Relaxed structures from a DFT study of interstitial H near the interface of HfO2/SiO2 on Si(001)

They can include metastable forms and reference structures, such as a clean host or a free molecule. Learned potentials proposed many of the starting structures, and made any amorphous part.

A periodic cell (H9Hf66O260Si244, net moment 1 μB), relaxed in HSE06:
579
Lattice="10.8885 10.8885 0 -10.8885 10.8885 0 1.0762 -0.3654 37.9438" pbc="T T T"
O -2.59 8.13 0.2
O -8.056 13.63 0.152
O 2.833 13.632 0.151
O -2.592 19.018 0.203
Si -1.443 9.279 0.253
Si -6.875 14.749 0.283
Si 4.014 14.751 0.283
Si -1.444 20.165 0.257
Si 1.576 1.74 0.417
Si 1.987 7.066 0.369
Si -6.813 9.404 0.405
Si 4.081 9.405 0.418
Si 1.578 12.63 0.416
Si 1.983 17.952 0.366
Si -3.704 6.987 0.484
Si -3.705 17.874 0.49
Si -1.733 3.588 0.611
Si -3.4 12.699 0.57
Si 7.487 12.697 0.576
Si -1.733 14.478 0.607
Si 0.222 8.161 1.535
Si 0.221 19.047 1.538
Si -8.082 10.955 1.61
Si 2.806 10.958 1.615
Si 3.007 5.474 1.709
Si -5.282 8.209 1.719
Si 5.611 8.207 1.734
Si -2.426 10.919 1.7
Si 8.463 10.916 1.707
Si -5.237 13.681 1.651
Si 5.65 13.683 1.654
Si 3.006 16.364 1.707
Si 0.079 2.777 1.845
Si -2.601 5.402 1.79
Si 0.078 13.667 1.842
Si -2.601 16.288 1.793
Si -1.129 6.813 2.98
Si -9.386 9.55 2.983
Si -3.889 9.591 3.015
Si 1.499 9.551 2.985
Si 7.007 9.587 3.032
Si -6.643 12.281 2.963
Si 4.244 12.285 2.969
Si 1.532 15.066 3.05
Si -1.127 17.698 2.984
Si -3.99 4.129 3.146
Si 1.534 4.176 3.052
Si -6.572 6.823 3.107
Si 4.316 6.818 3.114
Si -3.991 15.012 3.145
Si -1.129 1.31 3.18
Si -1.132 12.199 3.176
Si -2.524 8.189 4.335
Si -2.567 2.728 4.418
Si 2.901 2.755 4.355
Si 0.184 5.506 4.418
Si -8.003 8.209 4.366
Si 2.881 8.207 4.367
Si -5.286 10.93 4.36
Si 5.601 10.933 4.366
Si -2.568 13.612 4.418
Si 2.895 13.649 4.358
Si 0.186 16.393 4.423
Si -2.512 19.069 4.353
Si -5.275 5.492 4.517
Si 5.615 5.482 4.52
Si -10.657 10.853 4.479
Si 0.224 10.854 4.477
Si -1.186 4.115 5.75
Si -6.632 9.565 5.737
Si 4.25 9.564 5.737
Si 1.579 1.391 5.765
Si 4.219 4.095 5.779
Si -3.866 6.87 5.775
Si 1.532 6.865 5.756
Si 7.026 6.853 5.782
Si -1.204 9.521 5.76
Si 9.707 9.516 5.772
Si -3.941 12.267 5.754
Si 1.568 12.285 5.763
Si 6.949 12.275 5.756
Si -1.188 14.998 5.75
Si 4.215 14.997 5.775
Si 1.539 17.754 5.756
Si 0.185 2.75 7.103
Si -2.53 5.485 7.125
Si 2.873 5.486 7.104
Si -5.26 8.22 7.118
Si 0.145 8.176 7.117
Si 5.624 8.209 7.107
Si -7.962 10.928 7.136
Si -2.564 10.91 7.093
Si 2.909 10.929 7.127
Si 8.331 10.907 7.083
Si -5.285 13.628 7.112
Si 0.177 13.64 7.112
Si 5.599 13.645 7.104
Si -2.528 16.354 7.139
Si 2.877 16.385 7.113
Si 0.177 19.066 7.139
Si -1.205 1.388 8.437
Si -3.931 4.129 8.443
Si 1.491 9.559 8.432
Si 1.528 4.135 8.467
Si -6.63 6.839 8.465
Si -1.184 6.829 8.512
Si 4.251 6.826 8.451
Si -9.344 9.55 8.466
Si -3.898 9.577 8.487
Si 6.989 9.57 8.463
Si -6.606 12.287 8.506
Si -1.218 12.282 8.454
Si 4.27 12.297 8.482
Si -3.925 14.982 8.463
Si 1.524 15.031 8.466
Si -1.176 17.714 8.506
Si -2.58 2.761 9.781
Si 2.92 2.805 9.817
Si -5.278 5.475 9.829
Si 5.607 5.452 9.813
Si -7.969 8.209 9.837
Si 2.851 8.194 9.762
Si 8.329 8.198 9.833
Si 0.12 10.896 9.797
Si 5.645 10.937 9.816
Si 11.029 10.892 9.784
Si -2.578 13.631 9.844
Si 2.914 13.698 9.808
Si 0.169 5.458 9.86
Si -2.56 8.201 9.856
Si -5.224 10.945 9.864
Si 0.178 16.36 9.864
Si 1.529 1.393 11.043
Si 1.508 12.302 11.038
Si 4.229 9.559 11.064
Si -1.243 4.095 11.162
Si 4.282 4.131 11.249
Si -3.935 6.834 11.194
Si 1.539 6.843 11.183
Si 6.947 6.824 11.153
Si -6.56 9.553 11.181
Si -1.226 9.568 11.239
Si 9.678 9.561 11.207
Si 6.981 12.314 11.191
Si -1.239 15.017 11.182
Si 4.276 15.025 11.236
Si 1.548 17.742 11.199
Si -3.899 12.292 11.289
Si 2.906 10.99 12.347
Si 0.125 2.651 12.401
Si 5.506 8.161 12.432
Si -7.946 10.999 12.375
Si 0.138 13.58 12.416
Si -2.587 5.473 12.543
Si 0.172 8.195 12.544
Si 2.915 5.532 12.577
Si -5.232 8.196 12.617
Si 8.293 10.926 12.558
Si 5.639 13.646 12.608
Si -2.581 16.41 12.555
Si 2.931 16.433 12.583
Si 0.186 19.106 12.557
Si -2.59 10.883 12.683
Si -5.242 13.68 12.669
Si 1.486 4.043 13.669
Si -9.237 9.63 13.724
Si 1.61 9.634 13.707
Si 6.703 9.647 13.705
Si 1.494 14.972 13.696
Si -1.195 6.829 13.894
Si -6.643 12.228 13.907
Si -1.137 12.249 13.913
Si 4.213 12.242 13.854
Si 9.743 12.196 13.899
Si -1.196 17.766 13.918
Si -6.656 6.929 14.033
Si 4.201 6.952 14.003
Si 6.982 15.015 13.992
Si -3.89 15.096 14.03
Si -3.907 9.498 14.132
Si 2.576 2.527 15.043
Si 0.008 5.188 15.024
Si 2.59 13.435 15.032
Si 0.012 16.119 15.043
Si 5.033 10.443 15.122
Si 0.527 11.102 15.148
Si 0.532 0.183 15.157
Si -2.192 2.965 15.152
Si -7.621 8.79 15.189
Si 3.234 8.814 15.161
Si -5.815 10.425 15.202
Si -2.186 13.904 15.175
Si -5.054 5.763 15.297
Si 5.889 5.931 15.282
Si -2.673 7.852 15.444
H 8.213 9.351 15.454
O 1.508 1.417 15.598
O -1.085 4.091 15.621
O 6.984 7.095 15.631
Si 8.406 7.887 15.635
O 1.531 12.314 15.571
O -3.857 6.777 15.738
O -1.081 15.029 15.654
H 0.791 5.809 16.114
H 0.797 16.736 16.135
O 3.04 3.356 16.361
O 3.09 14.173 16.39
H 5.493 10.813 16.49
O -2.709 13.115 16.508
O 8.179 13.076 16.491
O 2.485 8.693 16.646
O 0.31 10.282 16.556
H -5.546 10.848 16.606
O 0.307 21.113 16.552
O 5.244 5.529 16.723
O 5.143 16.256 16.717
O 2.5 19.554 16.663
O -2 8.089 16.932
O -1.904 18.693 17.148
Si 1.276 9.373 17.511
Si 1.317 20.274 17.531
Si 2.62 3.443 17.92
Si 2.662 14.184 17.947
O 6.522 14.417 17.921
O -4.356 14.5 17.902
O -0.864 5.917 17.981
Si -2.996 13.627 18.014
Si 7.905 13.586 18
O 1.101 4.038 18.064
Si 5.376 4.719 18.104
O 1.141 14.743 18.113
Si 5.353 15.507 18.122
Si -1.108 7.507 18.169
O 0.33 8.24 18.165
O -0.593 16.738 18.151
O 0.427 19.166 18.3
Si -0.931 18.293 18.353
O -1.617 3.459 18.467
O 2.756 12.698 18.547
O -1.61 14.339 18.506
O 3.871 4.284 18.551
Si -0.368 4.509 18.632
O -8.868 10.335 18.633
O -8.17 12.866 18.568
O 3.882 15.026 18.627
O 1.941 10.227 18.714
Si -0.275 15.269 18.73
O -3.429 12.42 18.973
O 7.527 12.361 18.959
O -4.931 5.559 19.294
O 5.974 5.608 19.318
Si 2.097 11.616 19.533
Si -8.776 11.705 19.493
O -1.86 7.758 19.613
O -1.736 18.542 19.755
O 0.607 1.306 19.875
O 0.613 12.179 19.917
O 6.744 10.047 19.991
O -4.194 10.089 19.974
O -0.165 4.744 20.206
Si -3.329 11.449 20.249
Si 7.596 11.418 20.256
O -0.083 15.454 20.308
O -1.729 11.169 20.419
O 9.192 11.145 20.459
Si -4.494 5.187 20.811
O -7.91 11.509 20.836
Si -4.484 16.083 20.826
O 2.959 11.449 20.881
Si -0.437 1.047 21.054
O -3.055 4.529 21.092
Si -0.468 11.919 21.065
O -3.036 15.441 21.101
Si -1.674 7.989 21.211
Hf -4.872 8.804 21.292
Hf 6.035 8.786 21.313
Si -1.643 18.849 21.334
O -5.589 15.049 21.44
O 5.284 15.062 21.449
O -4.494 6.662 21.502
O 6.392 6.653 21.548
O -0.507 8.94 21.601
O -3.778 12.096 21.65
O 7.118 12.081 21.64
O 3.28 5.771 21.675
O 3.245 16.654 21.685
O -0.544 19.872 21.728
Hf -1.159 4.473 21.823
O -0.82 2.421 21.9
O -6.714 8.229 21.865
O 4.185 8.235 21.904
O -0.854 13.275 21.939
Hf -1.164 15.321 21.88
O -3.016 8.561 22.032
O -1.559 6.576 22.059
O 1.585 7.71 22.149
O 7.87 8.523 22.092
O 2.865 3.163 22.16
Si 3.907 4.377 22.198
O 2.867 14.037 22.188
Si 3.892 15.266 22.207
O -1.511 17.445 22.184
O 1.577 18.625 22.159
O 0.252 0.311 22.325
O 0.177 11.156 22.342
Si 3.043 7.196 22.382
Si 3.034 18.093 22.374
O 5.455 10.249 22.585
O -5.441 10.256 22.581
Hf -7.738 11.948 22.753
Hf 3.15 11.927 22.791
Hf 0.718 9.232 23.127
O 0.404 4.815 23.152
O 0.398 15.685 23.185
Hf 0.745 20.153 23.172
Hf -3.296 6.642 23.323
O -8.241 9.983 23.279
O 2.614 9.957 23.294
Hf -3.305 17.51 23.376
Hf -4.292 11.739 23.533
Hf 6.606 11.738 23.528
O -5.989 12.819 23.573
O 4.915 12.822 23.573
O 1.622 1.842 23.743
O 1.597 12.708 23.733
O -4.402 5.018 23.833
O -4.413 15.882 23.849
Hf -0.422 1.564 23.945
O 3.855 4.6 23.854
O -2.019 4.873 23.943
O 3.852 15.495 23.862
O -4.99 7.615 24.049
Hf -0.437 12.423 23.969
O -2.47 12.866 24.033
O 8.432 12.881 24.006
O -2.027 15.738 23.999
O 3.369 18.115 24.046
O 3.363 7.211 24.055
O 5.891 7.601 24.085
Hf -6.419 9.207 24.14
Hf 4.465 9.194 24.134
Hf 1.86 3.848 24.188
Hf 1.858 14.717 24.2
Hf -0.453 6.039 24.735
O 0.588 7.83 24.661
O -0.236 10.601 24.743
O 10.666 10.633 24.734
Hf -0.451 16.934 24.742
O 0.597 18.729 24.68
O -2.148 7.445 24.784
O -2.15 18.334 24.816
O -4.648 10.158 24.901
O 6.234 10.162 24.904
Hf 5.047 5.91 25.014
Hf -3.384 14.489 25.047
Hf 7.518 14.503 25.018
Hf 5.057 16.815 24.994
O -7.156 11.219 25.098
O 3.725 11.23 25.068
O 0.127 3.074 25.262
O 0.134 13.943 25.278
O 1.384 5.491 25.467
O -4.315 12.566 25.539
O 6.597 12.572 25.53
O 1.388 16.378 25.471
Hf -6.352 13.075 25.715
Hf 4.558 13.083 25.708
O 2.723 3.024 25.908
O 2.733 13.893 25.908
O 5.603 14.902 25.935
Hf 2.166 7.325 26.019
O -7.166 8.778 26.037
O 3.719 8.782 26.031
O -5.302 14.894 25.96
Hf 2.174 18.208 26.025
O -4.183 6.28 26.336
O 6.71 6.264 26.346
O 3.759 6.032 26.523
O -2.273 9.77 26.528
O 8.628 9.776 26.53
O 3.771 16.916 26.516
O -1.095 6.004 26.609
O -1.082 16.89 26.624
Hf -2.578 7.586 26.784
Hf 8.313 7.584 26.806
Hf -0.353 10.426 26.798
Hf 10.545 10.442 26.796
Hf -4.05 10.651 26.765
Hf 6.846 10.651 26.761
O 1.474 0.783 26.869
O -2.89 3.764 26.915
O 1.293 9.124 26.878
Hf -7.855 10.474 26.929
Hf 3.032 10.479 26.912
O 1.464 11.661 26.863
O -2.897 14.643 26.938
O 1.294 20.018 26.885
O -0.945 1.467 27.053
O -0.955 12.341 27.055
Hf 0.948 2.72 27.168
Hf 0.945 13.597 27.176
O 4.705 11.794 27.349
O -6.192 11.806 27.37
O -4.381 8.834 27.571
O 6.52 8.833 27.571
Hf -4.368 4.926 27.9
Hf -4.37 15.811 27.921
O -0.9 7.942 28.019
O -0.906 18.825 28.04
O 1.949 6.906 28.075
O 1.96 17.797 28.078
O -0.493 3.923 28.208
O -3.621 12.03 28.197
O 7.27 12.037 28.189
O -0.494 14.799 28.215
O 2.247 3.792 28.332
O 2.247 14.678 28.33
Hf -2.007 13.384 28.396
Hf 8.882 13.396 28.387
Hf 3.388 5.473 28.508
O -2.853 6.182 28.548
O -5.977 14.588 28.502
O 4.917 14.579 28.471
Hf 3.392 16.358 28.501
O -2.852 17.064 28.564
Hf -0.922 5.866 28.75
Hf -0.92 16.744 28.759
O -5.661 6.404 28.855
O 5.224 6.412 28.858
O -8.107 9.721 28.891
O 2.784 9.724 28.875
O -0.259 10.33 28.878
O 10.632 10.335 28.871
Hf 0.845 8.516 28.981
Hf 0.84 19.402 28.985
Hf -5.29 12.775 29.214
Hf 5.6 12.776 29.206
O 0.924 1.875 29.368
Hf -5.117 8.343 29.398
Hf 5.77 8.35 29.397
O 0.926 12.757 29.364
O -3.585 14.351 29.425
O 7.304 14.361 29.413
O -5.478 10.497 29.663
O 5.407 10.499 29.658
O -7.156 12.406 29.913
O 3.733 12.406 29.9
O 0.181 6.946 30.116
O 0.192 17.822 30.119
Hf 2.357 2.978 30.213
Hf 2.357 13.864 30.212
O -1.613 12.761 30.284
O 9.271 12.766 30.275
O 2.891 5.116 30.387
O -3.506 8.225 30.379
O 7.379 8.229 30.381
O 2.902 15.997 30.383
Hf -7.271 10.379 30.538
Hf 3.609 10.379 30.529
Hf 0.008 11.376 30.591
Hf 10.894 11.378 30.589
O -1.342 4.654 30.76
O -1.344 15.54 30.765
O -6.466 8.493 30.909
O 4.416 8.497 30.904
O 0.918 9.364 30.888
O 0.897 20.25 30.89
O 5.855 13.389 31.247
O -5.031 13.382 31.257
Hf -2.958 14.132 31.412
Hf 7.931 14.136 31.403
O 1.942 0.85 31.611
O 1.948 11.745 31.608
O 1.065 3.691 31.675
O 1.065 14.58 31.671
Si -3.17 8.411 31.945
Si 7.717 8.412 31.947
Si -0.302 4.502 31.976
Si -0.303 15.388 31.978
O 3.511 3.394 32.068
O -3.816 4.927 32.089
Hf 0.278 7.87 32.141
O 3.511 14.279 32.068
O -3.817 15.813 32.094
Hf 0.274 18.754 32.144
O -1.711 7.848 32.196
O -1.715 18.732 32.197
O 2.403 7.221 32.264
O -3.416 9.953 32.332
O 7.472 9.954 32.336
O -1.004 10.983 32.285
O 9.881 10.992 32.283
O 2.403 18.107 32.262
Hf 2.52 5.195 32.467
Si -6.062 13.488 32.519
Si 4.831 13.49 32.515
Hf 2.52 16.082 32.463
O 0.358 5.819 32.619
O -3.066 12.596 32.641
O 7.817 12.601 32.635
O 0.357 16.704 32.624
O -7.678 9.845 32.708
O 3.212 9.848 32.705
O -4.375 7.592 32.76
O 6.51 7.593 32.76
Si -2.471 11.137 32.935
Si 8.414 11.143 32.934
O -6.645 12.011 32.886
O 4.252 12.012 32.883
O 4.732 5.96 32.953
Hf -6.828 7.959 32.966
Hf 4.06 7.963 32.965
Si -8.153 11.365 33.001
Si 2.742 11.369 32.998
O 4.735 16.847 32.952
O -1.114 3.6 33.088
Si -4.506 5.944 33.097
Si 6.379 5.945 33.1
O -1.112 14.486 33.09
O 0.293 8.721 33.931
O -5.465 14.198 33.857
O 5.426 14.2 33.854
O 0.289 19.609 33.933
O 1.911 0.784 34.316
O 1.916 11.678 34.312
O 2.439 5.222 34.427
O 2.44 16.107 34.423
O -3.701 5.843 34.51
O -3.706 16.734 34.514
O -2.626 10.96 34.558
O 8.263 10.968 34.557
Si -0.906 3.443 34.746
Si -0.907 14.33 34.749
O 3.418 7.635 34.821
O 3.417 18.519 34.821
O 0.616 2.886 35.092
O 0.616 13.775 35.094
O -1.631 7.464 35.246
O -1.634 18.35 35.25
O 3.477 2.526 35.338
O -1.261 4.914 35.299
O -2.099 13.396 35.266
O 3.479 13.418 35.337
O 8.789 13.402 35.267
O -1.268 15.799 35.301
Si 2.442 6.476 35.441
Si -0.141 8.145 35.363
Si -5.788 13.678 35.381
Si 5.102 13.682 35.38
Si 2.441 17.359 35.44
Si -0.143 19.03 35.364
Si 1.946 1.951 35.451
Si -2.409 6.064 35.478
O -4.695 12.46 35.519
O 6.195 12.464 35.52
Si 1.949 12.842 35.45
Si -2.413 16.952 35.482
Si -3.083 12.136 35.563
Si 7.806 12.141 35.566
O 0.937 7.002 35.73
O 0.935 17.885 35.726
O -0.101 9.227 36.603
O -5.469 14.682 36.625
O 5.421 14.686 36.625
O -0.099 20.11 36.607
O 1.854 1.257 36.91
O 2.859 5.912 36.907
O 1.858 12.145 36.908
O 2.854 16.794 36.906
O -3.04 6.008 36.971
O -3.042 16.897 36.976
H -5.097 9.613 37.135
O -2.757 11.687 37.068
O 8.134 11.691 37.07
H -0.181 3.643 37.222
H 5.801 9.614 37.151
H -0.179 14.535 37.22
O -6.828 7.912 37.884
O 4.07 7.913 37.892
